Relaxed structures from a DFT study of these cases:
- cleavage on the (100) plane of Nb (Im-3m)
- the (100) surface of Nb (Im-3m); cut between atomic planes 1.65 Å apart

They can include metastable forms, forms that only their symmetry keeps from distorting, and reference structures, such as a clean host or a free molecule. Many lattices were held, and may come from another functional. Learned potentials proposed many of the starting structures, and made any amorphous part.

The crystal (Nb), relaxed in r2SCAN with the lattice free:
{"group": "Im-3m", "cell": {"a": 3.303}, "sites": [["Nb", "2a", 0, 0, 0]]}

A slab (10 Nb atoms), relaxed in r2SCAN with the first 2 atoms held:
10
Lattice="3.3034 0 0 0 3.3034 0 0 0 27.4" pbc="T T F"
Nb 1.652 1.652 12.857
Nb 0 0 14.508
Nb 1.666 1.687 6.47
Nb 0.006 0.03 7.897
Nb 1.653 1.675 9.546
Nb 0.001 0.011 11.237
Nb 1.644 1.656 16.129
Nb 3.287 0.007 17.82
Nb 1.635 1.661 19.469
Nb 3.291 0.014 20.896

The crystal (Nb), relaxed in PBEsol with the lattice free:
{"group": "Im-3m", "cell": {"a": 3.272}, "sites": [["Nb", "2a", 0, 0, 0]]}

The crystal (Nb), relaxed in RPBE with the lattice free:
{"group": "Im-3m", "cell": {"a": 3.329}, "sites": [["Nb", "2a", 0, 0, 0]]}
